Relaxed point defects in PtMgZnO4 (Imma)

Each is one defect in a periodic cell, named by the atoms that it adds and removes. Nearby atoms may have rearranged, and its site needn't be the most stable one. Unless it was free, the lattice is the bulk crystal's, which may come from another functional.

Mg in place of one Pt atom (Mg13O48Pt11Zn12, charge -2), loosely relaxed in r2SCAN:
84
Lattice="5.9125 0 -8.488 5.9125 0 8.488 2.9562 -9.1886 4.244" pbc="T T T"
O 5.914 -0.151 -6.447
O 4.297 -1.536 -4.279
O 7.525 -1.536 -4.28
Pt 8.866 -6.151 -4.243
O 7.516 -4.588 -4.211
Zn 5.921 -1.524 -3.009
O 8.872 -5.996 -2.207
O 8.862 -3.207 -2.222
Mg 4.437 -4.594 -2.122
Mg 7.396 -4.603 -2.128
O 5.907 -5.983 -2.021
O 5.916 -3.194 -2.032
Zn 8.871 -7.707 -1.303
Zn 8.958 -1.551 -1.215
Zn 2.873 -1.547 -1.212
Pt 5.916 -9.184 -0.001
O 10.489 -7.653 0.03
O 7.256 -7.65 0.031
Pt 5.912 -6.127 0.003
Pt 11.823 -6.113 0.003
O 4.567 -4.589 -0.027
O 7.26 -4.592 -0.026
O 10.468 -4.596 -0.033
Pt 5.915 -3.058 -0.002
O 1.38 -1.572 0.04
O 10.45 -1.573 0.041
O 4.574 -1.531 0.027
O 7.259 -1.531 0.025
Pt 5.915 -0.002 -0.001
Zn 8.894 -4.582 1.243
Zn 2.935 -4.581 1.251
O 5.935 -9.07 2.028
O 11.806 -9.072 2.029
O 5.912 -6.268 2.025
O 11.83 -6.273 2.025
O 5.915 -2.928 2.027
O 11.827 -2.943 2.026
O 5.916 -0.138 2.029
Mg 7.386 -7.66 2.126
Mg 10.356 -7.661 2.122
Mg 1.46 -1.494 2.081
Mg 4.43 -1.526 2.121
Mg 7.4 -1.527 2.119
Mg 10.371 -1.496 2.081
O 8.871 -9.049 2.214
Mg 4.415 -7.692 2.162
Mg 13.326 -7.693 2.162
O 8.871 -6.259 2.216
O 2.96 -6.244 2.213
O 2.956 -2.914 2.218
O 8.874 -2.919 2.218
O 2.98 -0.114 2.215
O 8.852 -0.117 2.215
Zn 5.887 -4.605 3
Zn 11.855 -4.605 2.99
Mg 2.958 -9.187 4.243
O 7.531 -7.656 4.218
O 10.209 -7.656 4.217
O 4.336 -7.613 4.202
O 13.403 -7.616 4.204
Pt 8.87 -6.125 4.245
Pt 2.96 -3.064 4.242
Pt 8.875 -3.068 4.239
O 4.303 -1.536 4.211
O 7.536 -1.538 4.213
Pt 2.958 -0.006 4.245
O 4.312 -4.59 4.276
O 7.523 -4.596 4.269
O 10.223 -4.6 4.27
Zn 5.826 -7.636 5.459
Zn 11.909 -7.641 5.455
Zn 5.913 -1.481 5.547
O 8.87 -5.995 6.276
O 8.879 -3.205 6.265
Mg 4.437 -4.594 6.365
Mg 7.391 -4.585 6.371
O 5.915 -3.192 6.447
O 5.923 -5.98 6.464
Zn 8.861 -7.664 7.256
O 7.252 -7.651 8.523
O 10.485 -7.652 8.523
O 7.273 -4.596 8.454
Pt 5.913 -3.039 8.48
O 8.872 -9.035 10.689

Mg in place of one Pt atom (Mg13O48Pt11Zn12, charge -1, atomic moments summing to 0.9 μB), loosely relaxed in r2SCAN:
84
Lattice="5.9125 0 -8.488 5.9125 0 8.488 2.9562 -9.1886 4.244" pbc="T T T"
O 5.914 -0.153 -6.451
O 4.298 -1.537 -4.28
O 7.53 -1.535 -4.277
O 7.515 -4.594 -4.216
Pt 8.863 -3.065 -4.246
Zn 5.917 -1.52 -3.007
O 8.869 -6.006 -2.223
O 8.867 -3.207 -2.227
Mg 4.436 -4.594 -2.122
Mg 7.393 -4.597 -2.125
O 5.912 -5.984 -2.017
O 5.915 -3.191 -2.029
Zn 8.868 -7.715 -1.297
Zn 8.95 -1.552 -1.216
Zn 2.879 -1.547 -1.214
Pt 5.915 -9.187 -0.001
O 7.252 -7.649 0.029
O 10.489 -7.649 0.027
Pt 5.912 -6.126 0.003
O 4.568 -4.589 -0.025
O 7.26 -4.592 -0.025
O 10.473 -4.601 -0.03
Pt 5.916 -3.056 -0.003
O 1.377 -1.584 0.036
O 10.453 -1.585 0.034
O 4.575 -1.533 0.027
O 7.257 -1.533 0.024
Pt 5.914 -0.002 -0.001
Zn 2.944 -4.574 1.247
Zn 8.889 -4.583 1.246
O 5.934 -9.073 2.027
O 11.807 -9.077 2.024
O 5.906 -6.267 2.02
O 11.834 -6.273 2.017
O 11.827 -2.953 2.014
O 5.914 -2.93 2.024
O 5.914 -0.139 2.026
Mg 7.386 -7.663 2.125
Mg 10.355 -7.665 2.123
Mg 1.46 -1.488 2.083
Mg 4.431 -1.523 2.12
Mg 7.4 -1.525 2.118
Mg 10.368 -1.489 2.083
O 8.871 -9.048 2.216
Mg 4.418 -7.698 2.16
Mg 13.325 -7.699 2.159
O 8.871 -6.258 2.219
O 2.958 -6.234 2.23
O 2.951 -2.914 2.226
O 8.879 -2.921 2.223
O 2.978 -0.111 2.218
O 8.852 -0.114 2.215
Zn 5.895 -4.605 2.997
Zn 11.842 -4.612 2.995
Mg 2.958 -9.188 4.243
O 7.531 -7.655 4.219
O 10.208 -7.655 4.217
O 4.333 -7.604 4.208
O 13.408 -7.602 4.207
Pt 2.964 -6.144 4.244
Pt 8.87 -6.127 4.245
Pt 8.873 -3.063 4.239
O 4.295 -1.539 4.216
O 7.535 -1.538 4.214
O 4.312 -4.586 4.272
O 7.524 -4.595 4.268
O 10.219 -4.598 4.268
Zn 5.836 -7.635 5.459
Zn 11.905 -7.64 5.456
Zn 5.917 -1.473 5.54
O 8.87 -5.997 6.272
O 8.873 -3.203 6.26
Mg 4.436 -4.594 6.365
Mg 7.393 -4.59 6.368
O 5.918 -5.98 6.47
O 5.915 -3.181 6.467
Zn 8.868 -7.667 7.25
Pt 5.915 -9.186 8.487
O 7.256 -7.652 8.521
O 10.487 -7.651 8.523
Pt 5.922 -6.124 8.489
O 7.27 -4.596 8.458
Pt 5.915 -3.045 8.492
O 8.871 -9.034 10.694

Zn in place of one O atom (Mg12O47Pt12Zn13, charge +2), loosely relaxed in r2SCAN:
84
Lattice="5.9125 0 -8.488 5.9125 0 8.488 2.9562 -9.1886 4.244" pbc="T T T"
O 5.847 -0.069 -6.507
Mg 7.368 -1.572 -6.377
O 4.244 -1.532 -4.327
O 7.52 -1.541 -4.277
O 7.532 -4.616 -4.248
Pt 8.875 -0.029 -4.193
Zn 5.873 -1.546 -3.03
O 8.808 -6.096 -2.262
Zn 7.267 -7.68 -2.207
Mg 7.352 -4.588 -2.165
O 8.847 -3.234 -2.229
O 5.842 -6.141 -2.106
Mg 10.327 -4.586 -2.136
O 5.877 -3.227 -2.077
Zn 9.757 -7.679 -1.636
Zn 2.94 -1.571 -1.299
Zn 8.85 -1.569 -1.246
O 7.155 -7.67 -0.088
O 4.533 -4.573 -0.074
O 7.202 -4.62 -0.081
Pt 5.838 -6.134 -0.029
O 10.474 -4.616 -0.035
Pt 5.89 -3.049 -0.046
O 1.349 -1.563 0.003
O 4.57 -1.522 -0.022
O 7.229 -1.498 -0.001
O 10.491 -1.542 -0.004
O 10.525 -7.672 0.088
Pt 11.831 -6.126 0.052
Zn 2.954 -4.574 1.23
Zn 8.83 -4.61 1.212
O 5.897 -9.086 1.973
Mg 7.381 -7.67 1.99
O 5.898 -6.254 1.976
O 5.877 -2.91 1.978
O 11.803 -2.924 2.012
O 5.893 -0.069 2.003
O 11.813 -9.067 2.071
Mg 4.432 -7.669 2.1
Mg 10.317 -7.672 2.083
O 11.811 -6.278 2.071
Mg 7.349 -1.552 2.079
Mg 10.31 -1.573 2.079
Mg 4.409 -1.518 2.089
O 8.857 -9.05 2.171
Mg 13.295 -7.671 2.167
O 2.965 -6.262 2.177
O 8.858 -6.292 2.172
O 2.949 -2.914 2.203
O 8.831 -2.925 2.165
O 2.879 -0.09 2.246
Zn 5.903 -4.577 2.945
Zn 11.8 -4.586 2.996
O 7.485 -7.67 4.105
Pt 8.871 -9.099 4.194
O 4.323 -7.672 4.213
O 13.484 -7.672 4.23
Pt 8.872 -6.242 4.194
Pt 2.976 -6.125 4.181
O 10.186 -4.654 4.243
O 4.309 -4.593 4.246
O 7.528 -4.63 4.223
Pt 2.953 -3.078 4.227
Pt 8.845 -3.104 4.197
O 7.49 -1.579 4.168
O 4.292 -1.547 4.2
Pt 8.794 -0.016 4.212
Zn 6.054 -7.674 5.414
Zn 10.651 -7.66 5.54
Zn 5.911 -1.576 5.47
O 8.856 -6.09 6.248
O 8.833 -3.24 6.223
Mg 7.368 -4.636 6.333
Mg 10.307 -4.598 6.325
O 11.749 -9.187 6.38
O 5.906 -3.239 6.444
O 5.841 -6.065 6.488
Zn 8.717 -7.677 7.386
O 7.251 -4.61 8.444
Pt 5.932 -0.029 8.424
O 10.412 -7.67 8.5
Pt 5.91 -3.085 8.469
O 7.231 -7.672 8.608
O 8.878 -9.079 10.664

Zn in place of one O atom (Mg12O47Pt12Zn13, charge +4), loosely relaxed in r2SCAN:
84
Lattice="5.9125 0 -8.488 5.9125 0 8.488 2.9562 -9.1886 4.244" pbc="T T T"
Mg 7.328 -1.518 -6.452
O 5.865 -0.115 -6.484
O 7.425 -1.56 -4.37
Pt 8.808 -6.138 -4.26
Pt 8.735 -3.105 -4.341
O 4.304 -1.561 -4.288
Pt 8.761 -0.016 -4.329
O 7.453 -4.625 -4.218
Zn 5.902 -1.559 -3.036
O 8.81 -5.922 -2.243
Mg 7.199 -4.782 -2.149
O 5.79 -6.069 -2.008
O 5.958 -3.214 -1.998
Zn 8.804 -7.635 -1.256
Zn 3.416 -1.531 -1.265
Zn 8.672 -1.111 -0.797
O 7.237 -4.629 -0.058
O 10.413 -4.609 -0.082
O 1.285 -1.552 -0.089
O 7.23 -7.664 0.022
O 10.425 -7.658 -0.003
Pt 5.872 -6.159 0.016
Pt 11.775 -6.146 -0.024
O 4.541 -4.609 -0.021
Pt 5.904 -3.121 0.049
Pt 11.748 -3.088 -0.013
O 10.425 -1.527 -0.011
Pt 5.891 -0.018 0.054
O 4.599 -1.576 0.156
O 7.193 -1.575 0.175
Zn 2.917 -4.642 1.196
Zn 8.822 -4.637 1.254
O 11.899 -9.17 1.975
O 5.84 -9.143 2.013
O 5.898 -6.3 2.041
O 11.768 -6.301 1.994
O 11.817 -2.963 1.986
Mg 7.376 -7.682 2.117
Mg 10.282 -7.665 2.091
Mg 4.417 -7.642 2.116
O 5.866 -2.979 2.062
Mg 10.334 -1.559 2.137
O 5.894 -0.139 2.072
O 2.924 -6.284 2.204
O 8.836 -6.29 2.221
O 8.866 -2.965 2.213
O 2.917 -2.944 2.176
Mg 7.34 -1.573 2.216
Mg 4.439 -1.522 2.153
O 2.891 -0.152 2.168
O 8.852 -0.178 2.196
O 8.85 -9.118 2.252
Zn 5.922 -4.642 3.014
Zn 11.716 -4.633 2.959
O 4.139 -1.568 4.134
Pt 14.739 -9.18 4.249
O 4.242 -7.66 4.206
O 7.514 -7.692 4.207
O 10.189 -7.699 4.19
O 13.386 -7.672 4.199
Pt 8.85 -6.152 4.244
Pt 8.879 -3.098 4.218
O 7.56 -1.562 4.233
Pt 8.876 -0.021 4.209
O 4.2 -4.586 4.271
O 7.519 -4.613 4.284
O 10.198 -4.631 4.285
Zn 5.907 -7.682 5.437
Zn 11.75 -7.696 5.498
Zn 4.693 -1.427 5.945
Zn 7.148 -1.566 6.152
O 8.847 -5.999 6.276
Mg 4.502 -4.772 6.308
O 8.763 -3.132 6.275
O 5.935 -6.035 6.431
Mg 7.385 -4.665 6.358
Mg 10.295 -4.618 6.375
O 5.707 -3.091 6.427
Zn 8.851 -7.655 7.252
O 7.188 -4.591 8.437
O 7.177 -7.696 8.486
O 10.467 -7.697 8.529
Mg 7.365 -7.613 10.568
O 8.85 -9.144 10.689

Zn in place of one O atom (Mg12O47Pt12Zn13, charge -2), loosely relaxed in r2SCAN:
84
Lattice="5.9125 0 -8.488 5.9125 0 8.488 2.9562 -9.1886 4.244" pbc="T T T"
O 5.88 -0.136 -6.474
O 4.315 -1.551 -4.284
O 7.507 -1.534 -4.292
O 7.522 -4.581 -4.214
Pt 8.865 -3.062 -4.24
Pt 2.958 -0.031 -4.211
Zn 5.891 -1.56 -3.012
Zn 6.719 -7.677 -2.493
O 8.837 -6.02 -2.229
O 8.875 -3.204 -2.204
Mg 7.392 -4.566 -2.118
O 5.886 -3.233 -2.067
O 5.939 -6.002 -1.989
Zn 9.015 -7.674 -1.241
Zn 2.957 -1.592 -1.244
Zn 8.854 -1.537 -1.228
O 7.281 -7.67 -0.017
O 10.521 -7.672 -0.025
Pt 5.913 -6.121 0.032
O 4.53 -4.628 -0.044
O 7.271 -4.603 -0.042
O 10.464 -4.617 -0.048
Pt 5.866 -3.088 -0.028
Pt 11.824 -3.089 0.004
O 1.384 -1.624 0.041
O 7.248 -1.598 -0.004
O 10.477 -1.572 0.03
O 4.363 -1.785 0.053
Zn 2.96 -4.576 1.224
Zn 8.845 -4.596 1.231
Mg 10.257 -7.673 1.946
O 11.8 -9.053 2.023
O 11.798 -6.293 2.023
O 11.831 -2.954 2.042
O 5.888 -2.928 1.977
Mg 4.421 -1.537 2.046
O 5.918 -0.147 2.012
O 5.897 -9.073 2.065
O 8.86 -9.067 2.144
Mg 4.426 -7.671 2.126
Mg 13.295 -7.672 2.118
O 5.897 -6.271 2.064
O 8.859 -6.277 2.144
Mg 1.481 -1.554 2.106
Mg 10.349 -1.592 2.127
Mg 7.368 -1.538 2.087
Mg 7.375 -7.672 2.155
O 2.948 -6.261 2.186
O 2.944 -2.944 2.244
O 8.843 -2.924 2.177
O 2.945 -0.141 2.188
O 8.895 -0.159 2.258
Zn 5.911 -4.564 2.995
Zn 11.808 -4.623 3.019
Pt 8.957 -9.174 4.2
O 4.299 -7.67 4.202
O 7.559 -7.671 4.193
O 13.447 -7.671 4.21
Pt 8.953 -6.165 4.201
Pt 2.976 -6.107 4.213
O 10.203 -4.555 4.241
Pt 8.82 -3.067 4.215
O 4.305 -1.541 4.194
O 7.488 -1.523 4.201
Pt 2.978 -0.02 4.223
O 4.338 -4.532 4.283
O 7.311 -4.361 4.298
Zn 10.83 -7.663 4.49
Zn 5.987 -7.673 5.422
Zn 5.92 -1.574 5.468
O 8.844 -3.225 6.222
O 8.871 -6.008 6.258
Mg 4.438 -4.601 6.349
Mg 7.376 -4.616 6.289
Mg 10.323 -4.617 6.332
O 5.901 -6.013 6.43
O 5.899 -3.207 6.488
Zn 8.885 -7.674 7.221
O 7.259 -4.613 8.438
O 7.287 -7.672 8.512
O 10.486 -7.671 8.535
Pt 5.933 -6.134 8.466
Pt 5.937 -0.049 8.456
O 8.861 -9.079 10.674

Zn in place of one O atom (Mg12O47Pt12Zn13, charge +1, atomic moments summing to 1 μB), loosely relaxed in r2SCAN:
84
Lattice="5.9125 0 -8.488 5.9125 0 8.488 2.9562 -9.1886 4.244" pbc="T T T"
O 5.848 -0.061 -6.507
Mg 7.365 -1.566 -6.377
Pt 8.856 -3.072 -4.259
O 4.258 -1.524 -4.327
O 7.515 -1.535 -4.276
O 7.527 -4.618 -4.243
Pt 8.879 -0.031 -4.195
Zn 5.861 -1.549 -3.018
O 8.807 -6.098 -2.261
Zn 7.26 -7.675 -2.199
Mg 7.346 -4.591 -2.159
O 8.842 -3.238 -2.227
O 5.846 -6.152 -2.108
Mg 10.321 -4.589 -2.133
O 5.868 -3.24 -2.081
Zn 9.777 -7.677 -1.64
Zn 2.965 -1.578 -1.281
Zn 8.829 -1.573 -1.243
O 7.167 -7.671 -0.074
O 4.518 -4.598 -0.078
O 7.215 -4.631 -0.083
Pt 5.843 -6.139 -0.029
Pt 11.836 -6.124 0.048
O 10.473 -4.619 -0.033
Pt 5.867 -3.068 -0.046
O 1.337 -1.559 0.005
O 4.473 -1.627 0.002
O 7.236 -1.558 0.001
O 10.482 -1.536 -0.001
O 10.533 -7.672 0.095
Zn 2.954 -4.572 1.221
Zn 8.818 -4.608 1.225
O 5.904 -9.086 1.979
Mg 7.405 -7.671 2.029
O 5.904 -6.256 1.978
O 5.86 -2.922 1.97
O 11.798 -2.915 2.014
O 5.895 -0.092 2.013
O 11.828 -9.069 2.069
Mg 4.441 -7.67 2.103
Mg 10.323 -7.671 2.107
O 11.828 -6.271 2.07
Mg 7.335 -1.557 2.079
Mg 10.301 -1.566 2.084
Mg 4.398 -1.523 2.059
O 8.801 -0.004 2.137
O 8.885 -9.06 2.168
Mg 13.304 -7.67 2.157
O 2.969 -6.261 2.177
O 8.884 -6.282 2.17
O 2.931 -2.92 2.213
O 8.824 -2.916 2.162
O 2.872 -0.081 2.242
Zn 5.917 -4.574 2.961
Zn 11.788 -4.576 3.001
O 7.545 -7.671 4.114
Pt 8.94 -9.13 4.197
O 4.323 -7.672 4.214
O 13.477 -7.671 4.227
Pt 8.94 -6.211 4.199
Pt 2.972 -6.126 4.182
O 10.194 -4.596 4.244
O 7.427 -4.527 4.244
Pt 8.823 -3.087 4.198
O 4.291 -1.552 4.193
O 7.476 -1.556 4.166
Pt 8.8 -0.014 4.215
O 4.292 -4.594 4.25
Zn 6.107 -7.673 5.387
Zn 10.671 -7.672 5.451
Zn 5.913 -1.578 5.466
O 8.816 -3.231 6.216
O 8.853 -6.065 6.259
Mg 7.354 -4.631 6.302
Mg 10.291 -4.598 6.323
O 5.829 -6.075 6.485
O 5.888 -3.233 6.455
Zn 8.742 -7.675 7.349
O 7.246 -4.602 8.435
Pt 5.927 -0.029 8.424
O 10.415 -7.672 8.507
Pt 5.9 -3.08 8.471
O 7.244 -7.671 8.592
O 8.881 -9.079 10.665

Zn in place of one O atom (Mg12O47Pt12Zn13, charge +3, atomic moments summing to 0.8 μB), loosely relaxed in r2SCAN:
84
Lattice="5.9125 0 -8.488 5.9125 0 8.488 2.9562 -9.1886 4.244" pbc="T T T"
O 5.871 -0.131 -6.481
Pt 8.812 -6.136 -4.26
O 4.306 -1.557 -4.283
O 7.433 -1.549 -4.334
Pt 8.767 -0.009 -4.324
O 7.451 -4.635 -4.208
Pt 8.756 -3.093 -4.234
Zn 5.922 -1.555 -3.032
O 8.808 -5.937 -2.236
Mg 7.227 -4.734 -2.174
O 5.813 -6.052 -2.015
O 5.92 -3.207 -1.994
Zn 8.813 -7.643 -1.269
Zn 3.45 -1.541 -1.297
Zn 8.658 -1.194 -0.87
O 7.242 -4.621 -0.066
O 10.406 -4.605 -0.087
O 1.277 -1.553 -0.088
O 7.238 -7.666 0.021
O 10.411 -7.658 0.005
Pt 5.883 -6.155 0.004
Pt 11.764 -6.148 -0.031
O 4.545 -4.617 -0.029
Pt 11.758 -3.091 -0.002
O 10.414 -1.537 -0.015
Pt 11.782 -0.001 0.005
Pt 5.896 -3.122 0.054
O 4.604 -1.564 0.148
Pt 5.889 -0.005 0.059
O 7.192 -1.569 0.168
Zn 2.919 -4.625 1.225
Zn 8.824 -4.632 1.249
O 11.883 -9.153 1.98
O 5.844 -9.142 2.011
O 5.897 -6.296 2.035
O 11.765 -6.296 1.992
O 11.793 -2.964 1.995
Mg 7.373 -7.672 2.117
Mg 10.286 -7.663 2.094
Mg 4.413 -7.639 2.114
Mg 13.272 -7.613 2.083
O 5.881 -2.975 2.066
O 2.909 -2.938 2.116
Mg 1.434 -1.557 2.059
Mg 10.331 -1.556 2.134
O 5.877 -0.148 2.074
O 2.923 -6.29 2.199
O 8.836 -6.285 2.22
O 8.861 -2.959 2.207
Mg 4.406 -1.561 2.154
Mg 7.335 -1.567 2.215
O 8.85 -0.171 2.196
O 2.884 -0.148 2.174
O 8.844 -9.11 2.258
Zn 5.885 -4.637 3.02
Zn 11.765 -4.633 2.972
O 4.158 -1.543 4.139
O 4.244 -7.673 4.2
O 7.508 -7.687 4.21
O 10.191 -7.69 4.198
O 13.383 -7.675 4.196
Pt 8.848 -6.151 4.243
Pt 8.88 -3.094 4.212
O 7.562 -1.558 4.237
Pt 8.878 -0.018 4.207
O 4.227 -4.603 4.275
O 7.52 -4.61 4.277
O 10.198 -4.631 4.277
Zn 5.892 -7.684 5.445
Zn 11.771 -7.686 5.492
Zn 4.684 -1.473 5.951
Zn 7.149 -1.563 6.163
O 8.843 -6 6.276
Mg 4.473 -4.743 6.292
O 8.766 -3.139 6.266
O 5.914 -6.027 6.428
Mg 7.371 -4.662 6.357
Mg 10.3 -4.623 6.373
O 5.746 -3.103 6.437
Zn 8.84 -7.662 7.253
O 7.182 -4.602 8.433
O 7.179 -7.682 8.486
O 10.471 -7.692 8.522
O 8.837 -9.154 10.691

Zn in place of one Pt atom (Mg12O48Pt11Zn13, charge -2), loosely relaxed in r2SCAN:
84
Lattice="5.9125 0 -8.488 5.9125 0 8.488 2.9562 -9.1886 4.244" pbc="T T T"
O 5.913 -0.15 -6.432
O 4.297 -1.536 -4.283
O 7.523 -1.534 -4.282
Pt 8.867 -6.136 -4.244
O 7.511 -4.58 -4.211
Zn 5.918 -1.523 -3.014
O 8.87 -5.988 -2.207
O 8.861 -3.207 -2.225
Mg 4.437 -4.594 -2.123
Mg 7.393 -4.599 -2.128
O 5.907 -5.98 -2.02
O 5.914 -3.191 -2.032
Zn 8.87 -7.693 -1.301
Zn 2.878 -1.55 -1.217
Zn 8.948 -1.552 -1.222
Pt 5.916 -9.185 -0.002
O 10.487 -7.655 0.03
O 7.256 -7.649 0.031
Pt 5.912 -6.126 0.004
Pt 11.825 -6.117 0.005
O 4.567 -4.588 -0.027
O 7.259 -4.59 -0.026
O 10.464 -4.605 -0.033
Pt 5.915 -3.056 -0.002
O 1.394 -1.61 0.041
O 10.434 -1.611 0.04
O 4.574 -1.531 0.027
O 7.258 -1.531 0.026
Pt 5.915 -0.002 -0.001
Zn 8.893 -4.582 1.243
Zn 2.937 -4.579 1.251
O 5.934 -9.071 2.029
O 11.807 -9.071 2.03
O 5.914 -6.268 2.026
O 11.829 -6.275 2.025
O 5.915 -2.928 2.028
O 11.826 -2.945 2.025
O 5.916 -0.138 2.03
Mg 7.386 -7.66 2.125
Mg 10.356 -7.661 2.122
Mg 1.461 -1.495 2.076
Mg 4.43 -1.525 2.121
Mg 7.4 -1.527 2.119
Mg 10.369 -1.498 2.074
O 8.87 -9.049 2.214
Mg 4.417 -7.69 2.169
Mg 13.325 -7.691 2.167
O 8.87 -6.26 2.216
O 2.961 -6.242 2.214
O 2.957 -2.912 2.218
O 8.873 -2.919 2.218
O 2.979 -0.115 2.214
O 8.853 -0.117 2.214
Zn 5.888 -4.605 3.001
Zn 11.852 -4.607 2.991
Zn 2.957 -9.187 4.244
O 7.532 -7.657 4.218
O 10.209 -7.657 4.217
O 4.353 -7.575 4.202
O 13.389 -7.579 4.202
Pt 8.871 -6.126 4.244
Pt 2.959 -3.059 4.241
Pt 8.875 -3.069 4.238
O 4.305 -1.534 4.212
O 7.536 -1.538 4.213
Pt 2.958 -0.006 4.245
O 4.316 -4.581 4.276
O 7.523 -4.598 4.269
O 10.223 -4.601 4.27
Zn 5.836 -7.636 5.465
Zn 11.904 -7.638 5.46
Zn 5.914 -1.494 5.546
O 8.872 -5.998 6.276
O 8.88 -3.208 6.263
Mg 4.436 -4.594 6.365
Mg 7.393 -4.589 6.371
O 5.917 -3.2 6.447
O 5.924 -5.981 6.467
Zn 8.864 -7.665 7.26
O 7.255 -7.654 8.525
O 10.486 -7.652 8.526
O 7.278 -4.605 8.453
Pt 5.913 -3.055 8.48
O 8.873 -9.036 10.672

Zn in place of one Pt atom (Mg12O48Pt11Zn13, charge -1, atomic moments summing to 0.9 μB), loosely relaxed in r2SCAN:
84
Lattice="5.9125 0 -8.488 5.9125 0 8.488 2.9562 -9.1886 4.244" pbc="T T T"
O 5.913 -0.135 -6.506
Pt 8.861 -3.065 -4.251
O 4.305 -1.528 -4.289
O 7.523 -1.527 -4.288
O 7.517 -4.593 -4.22
Zn 5.92 -1.528 -3.002
O 8.868 -5.992 -2.212
O 8.864 -3.208 -2.226
Mg 4.436 -4.594 -2.123
Mg 7.39 -4.596 -2.127
O 5.908 -5.981 -2.019
O 5.913 -3.195 -2.029
Zn 8.871 -7.686 -1.296
Zn 2.907 -1.551 -1.228
Zn 8.919 -1.551 -1.231
Pt 5.915 -9.185 0
O 7.262 -7.659 0.022
O 10.481 -7.655 0.022
Pt 5.913 -6.134 0.005
O 4.572 -4.595 -0.023
O 7.255 -4.595 -0.027
O 10.478 -4.601 -0.03
Pt 5.915 -3.055 0.001
O 1.382 -1.607 0.024
O 10.448 -1.607 0.021
O 4.572 -1.531 0.028
O 7.258 -1.531 0.027
Pt 5.915 -0.004 -0.001
Zn 8.885 -4.586 1.244
Zn 2.949 -4.589 1.252
O 5.924 -9.069 2.029
O 11.815 -9.068 2.029
O 5.917 -6.268 2.028
O 11.824 -6.268 2.028
O 5.914 -2.928 2.03
O 11.825 -2.93 2.026
O 5.914 -0.136 2.029
Mg 7.391 -7.662 2.122
Mg 10.351 -7.661 2.121
Mg 1.477 -1.51 2.073
Mg 4.434 -1.526 2.123
Mg 7.394 -1.525 2.121
Mg 10.351 -1.511 2.07
O 8.871 -9.051 2.214
Mg 4.434 -7.677 2.172
Mg 13.308 -7.678 2.169
O 2.959 -6.256 2.22
O 8.871 -6.26 2.213
O 2.961 -2.919 2.215
O 8.867 -2.919 2.214
O 2.969 -0.12 2.212
O 8.861 -0.118 2.213
Zn 5.898 -4.602 2.997
Zn 11.837 -4.599 2.991
Zn 2.959 -9.188 4.244
O 7.533 -7.656 4.216
O 10.209 -7.657 4.215
O 4.339 -7.582 4.221
O 13.403 -7.579 4.217
Pt 2.966 -6.138 4.248
Pt 8.872 -6.123 4.241
Pt 8.872 -3.06 4.236
O 4.302 -1.532 4.222
O 7.527 -1.528 4.221
O 4.308 -4.585 4.272
O 7.526 -4.592 4.27
O 10.217 -4.591 4.266
Zn 5.868 -7.636 5.473
Zn 11.878 -7.636 5.469
Zn 5.915 -1.501 5.538
O 8.872 -5.992 6.271
O 8.877 -3.206 6.261
Mg 4.436 -4.594 6.365
Mg 7.396 -4.591 6.37
O 5.921 -5.979 6.469
O 5.916 -3.194 6.458
Zn 8.865 -7.659 7.245
Pt 5.914 -9.185 8.486
O 7.263 -7.66 8.531
O 10.477 -7.66 8.532
Pt 5.925 -6.126 8.493
O 7.269 -4.598 8.462
Pt 5.917 -3.052 8.494
O 8.872 -9.053 10.749

Pt in place of one O atom (Mg12O47Pt13Zn12, charge +2), loosely relaxed in r2SCAN:
84
Lattice="5.9125 0 -8.488 5.9125 0 8.488 2.9562 -9.1886 4.244" pbc="T T T"
O 5.924 -0.166 -6.465
O 7.534 -1.528 -4.397
O 7.523 -4.617 -4.266
O 4.322 -1.568 -4.188
Pt 2.959 -0.029 -4.193
Zn 6.033 -1.451 -3.056
O 8.868 -6.123 -2.294
Mg 7.352 -4.912 -2.21
O 5.839 -6.038 -2.018
O 6.683 -3.018 -1.99
Pt 8.859 -2.906 -1.909
Zn 8.86 -7.738 -1.219
Zn 2.96 -1.548 -1.219
Zn 8.867 -0.757 -0.772
O 4.667 -4.563 -0.077
O 7.259 -7.699 0.049
O 10.474 -7.657 -0.003
Pt 5.928 -6.16 0.018
Pt 11.803 -6.123 -0.023
O 7.314 -4.666 -0.028
O 10.407 -4.64 -0.046
Pt 6.059 -3.066 -0.007
Pt 11.677 -3.051 -0.021
O 1.266 -1.56 -0.039
O 4.653 -1.569 -0.023
O 7.307 -1.465 0.174
O 10.427 -1.455 0.169
Zn 2.961 -4.584 1.154
Zn 8.867 -4.598 1.292
O 11.818 -8.903 1.949
O 5.928 -6.291 2.025
O 11.801 -6.213 1.989
O 5.88 -2.973 1.995
O 11.862 -2.951 1.978
Mg 4.428 -1.552 2.04
Mg 1.488 -1.547 2.027
O 5.903 -0.163 2.042
O 5.914 -9.075 2.07
Mg 4.436 -7.677 2.105
Mg 7.394 -7.68 2.139
Mg 10.32 -7.586 2.082
O 2.972 -6.238 2.133
O 2.955 -2.932 2.076
O 8.901 -9.039 2.233
Mg 7.37 -1.555 2.227
Mg 10.37 -1.551 2.22
O 2.955 -0.151 2.154
O 8.847 -6.251 2.251
O 8.873 -2.94 2.279
O 8.872 -0.166 2.263
Zn 5.925 -4.629 2.976
Zn 11.811 -4.583 2.984
Pt 2.953 -3.067 4.129
O 4.281 -1.525 4.091
Pt 14.771 -9.181 4.248
O 4.299 -7.668 4.164
O 7.541 -7.66 4.203
O 10.232 -7.662 4.219
O 13.4 -7.669 4.188
Pt 2.948 -6.15 4.155
O 4.29 -4.626 4.21
Pt 8.88 -9.184 4.266
Pt 8.878 -6.135 4.265
O 7.514 -4.604 4.321
O 10.239 -4.594 4.327
Pt 8.873 -3.089 4.297
O 7.507 -1.568 4.302
Zn 5.927 -7.694 5.423
Zn 5.789 -1.443 5.421
Zn 11.801 -7.706 5.527
O 8.888 -6.059 6.301
Mg 4.474 -4.904 6.26
O 8.875 -3.244 6.329
O 5.993 -6.033 6.423
Mg 7.47 -4.709 6.395
Mg 10.296 -4.691 6.403
O 5.108 -2.999 6.489
Zn 8.872 -7.714 7.267
Pt 5.908 -9.177 8.412
O 7.162 -4.541 8.388
O 10.49 -7.69 8.527
O 7.245 -7.645 8.474
Mg 7.4 -7.582 10.543
O 8.833 -9.029 10.705
